Relaxed crystal structures

CsLiTe (Cmce), relaxed in r2SCAN:
{"group": "Cmce", "cell": {"a": 11.267, "b": 9.116, "c": 9.156}, "sites": [["Cs", "8d", 0.1851, 0, 0], ["Li", "8f", 0, 0.1229, 0.3768], ["Te", "8f", 0, 0.1708, 0.6688]]}

CsCuTe (P63/mmc), relaxed in r2SCAN:
{"group": "P6_3/mmc", "cell": {"a": 4.484, "c": 11.602}, "sites": [["Cs", "2a", 0, 0, 0], ["Cu", "2c", "1/3", "2/3", 0.25], ["Te", "2d", "1/3", "2/3", 0.75]]}

RbCuTe (P63/mmc), relaxed in r2SCAN:
{"group": "P6_3/mmc", "cell": {"a": 4.465, "c": 10.76}, "sites": [["Rb", "2a", 0, 0, 0], ["Cu", "2c", "1/3", "2/3", 0.25], ["Te", "2d", "1/3", "2/3", 0.75]]}

KCuTe (P-6m2), relaxed in r2SCAN:
{"group": "P-6m2", "cell": {"a": 4.43, "c": 5.086}, "sites": [["K", "1a", 0, 0, 0], ["Cu", "1d", "1/3", "2/3", 0.5], ["Te", "1f", "2/3", "1/3", 0.5]]}

BiTeBr (P3m1), relaxed in r2SCAN:
{"group": "P3m1", "cell": {"a": 4.317, "c": 6.866}, "sites": [["Bi", "1a", 0, 0, 0], ["Te", "1c", "2/3", "1/3", 0.7482], ["Br", "1b", "1/3", "2/3", 0.2709]]}

SbTeI (C2/m), relaxed in r2SCAN:
{"group": "C2/m", "cell": {"a": 14.339, "b": 4.289, "c": 9.625, "beta": 130}, "sites": [["Sb", "4i", 0.3688, 0, 0.241], ["Te", "4i", 0.3191, 0, 0.9043], ["I", "4i", 0.076, 0, 0.3631]]}

SbTeI (P3m1), relaxed in r2SCAN:
{"group": "P3m1", "cell": {"a": 4.296, "c": 7.191}, "sites": [["Sb", "1a", 0, 0, 0], ["Te", "1c", "2/3", "1/3", 0.7689], ["I", "1b", "1/3", "2/3", 0.2869]]}

KCuTe (P63/mmc), relaxed in r2SCAN:
{"group": "P6_3/mmc", "cell": {"a": 4.437, "c": 20.214}, "sites": [["K", "2a", 0, 0, 0], ["K", "2b", 0, 0, 0.25], ["Cu", "4f", "1/3", "2/3", 0.1248], ["Te", "4f", "1/3", "2/3", 0.6244]]}

KCuTe (P63/mmc), relaxed in r2SCAN:
{"group": "P6_3/mmc", "cell": {"a": 4.433, "c": 30.406}, "sites": [["K", "2a", 0, 0, 0], ["K", "4e", 0, 0, 0.1664], ["Cu", "2c", "1/3", "2/3", 0.25], ["Cu", "4f", "1/3", "2/3", 0.0831], ["Te", "2d", "1/3", "2/3", 0.75], ["Te", "4f", "1/3", "2/3", 0.5828]]}
